Relaxed crystal structures

GdAsP4 (P21/m), relaxed in r2SCAN:
{"group": "P2_1/m", "cell": {"a": 5.021, "b": 9.608, "c": 5.447, "beta": 101.92}, "sites": [["Gd", "2e", 0.0129, 0.25, 0.1547], ["As", "2e", 0.7322, 0.25, 0.607], ["P", "4f", 0.29, 0.0258, 0.9033], ["P", "4f", 0.382, 0.0878, 0.5484]]}

SiP2 (P-421m), relaxed in r2SCAN:
{"group": "P-42_1m", "cell": {"a": 4.866, "c": 5.324}, "sites": [["Si", "2a", 0, 0, 0], ["P", "4e", 0.1613, 0.6613, 0.2517]]}

SiP2 (P-421m), relaxed in HSE06:
{"group": "P-42_1m", "cell": {"a": 4.847, "c": 5.448}, "sites": [["Si", "2a", 0, 0, 0], ["P", "4e", 0.1615, 0.6615, 0.2468]]}

BeP8 (P-31m), relaxed in r2SCAN:
{"group": "P-31m", "cell": {"a": 5.93, "c": 4.192}, "sites": [["Be", "1a", 0, 0, 0], ["P", "2c", "1/3", "2/3", 0], ["P", "6k", 0.332, 0, 0.3253]]}
